Relaxed surfaces of Co3Al4 (R-3m)

Miller indices refer to the conventional cell with roughly a = 4.0 Å, c = 19.3 Å. A slab's termination, or an adsorbate's site, needn't be the most stable one. Unless it was free, the lattice is the bulk crystal's, which may come from another functional.

A (0001) slab (16 Al and 12 Co atoms), relaxed in r2SCAN:
28
Lattice="4.003 0 0 0 6.9334 0 0 0 25.3651" pbc="T T F"
Al 2.001 3.457 7.062
Al 0 6.924 7.062
Co 2.001 1.148 7.915
Co 0 4.615 7.915
Al 0 2.306 8.533
Al 2.001 5.773 8.533
Co 2.001 3.463 9.508
Co 0 6.93 9.508
Al 2.001 1.146 10.324
Al 0 4.612 10.324
Co 0 2.301 10.987
Co 2.001 5.767 10.987
Al 2.001 3.456 11.948
Al 0 6.923 11.948
Al 0 2.321 13.418
Al 2.001 5.788 13.418
Co 0 0.01 14.378
Co 2.001 3.477 14.378
Al 2.001 1.165 15.041
Al 0 4.632 15.041
Co 0 2.315 15.857
Co 2.001 5.782 15.857
Al 0 0.005 16.832
Al 2.001 3.472 16.832
Co 2.001 1.163 17.45
Co 0 4.63 17.45
Al 0 2.32 18.303
Al 2.001 5.787 18.303

A (01-15) slab (32 Al and 24 Co atoms), relaxed in r2SCAN:
56
Lattice="8.006 0 0 -2.0015 8.6275 0 0 0 23.5854" pbc="T T F"
Al 1.953 6.883 7.263
Al 5.956 6.883 7.263
Co -0.056 8.311 7.253
Co 3.947 8.311 7.253
Al -0.072 1.029 7.44
Al 3.931 1.029 7.44
Al -0.077 3.834 8.011
Al 3.926 3.834 8.011
Co 1.898 2.321 8.083
Co 5.901 2.321 8.083
Co 1.941 4.927 8.622
Co 5.944 4.927 8.622
Al -0.045 6.398 8.867
Al 3.958 6.398 8.867
Al 2.031 0.436 9.573
Al 6.034 0.436 9.573
Co 0.04 2.011 9.703
Co 4.043 2.011 9.703
Al 2.023 3.229 10.336
Al 6.026 3.229 10.336
Co -0.003 4.632 10.531
Co 4 4.632 10.531
Al 1.992 6.065 10.738
Al 5.995 6.065 10.738
Co -0.006 7.316 11.168
Co 3.997 7.316 11.168
Al 0.001 0.173 11.406
Al 4.004 0.173 11.406
Al -0.001 2.808 12.18
Al 4.002 2.808 12.18
Co 2.008 4.292 12.418
Co 6.011 4.292 12.418
Al 0.01 5.543 12.847
Al 4.013 5.543 12.847
Co 2.005 6.976 13.055
Co 6.008 6.976 13.055
Al -0.021 8.379 13.249
Al 3.982 8.379 13.249
Co -0.04 0.97 13.882
Co 3.963 0.97 13.882
Al 1.972 2.545 14.013
Al 5.975 2.545 14.013
Al 2.046 5.211 14.719
Al 6.049 5.211 14.719
Co 0.06 6.682 14.963
Co 4.063 6.682 14.963
Co 2.105 0.66 15.502
Co 6.108 0.66 15.502
Al 2.079 7.774 15.575
Al 6.082 7.774 15.575
Al 0.072 1.952 16.146
Al 4.075 1.952 16.146
Co 2.058 3.297 16.332
Co 6.061 3.297 16.332
Al 0.048 4.725 16.322
Al 4.051 4.725 16.322
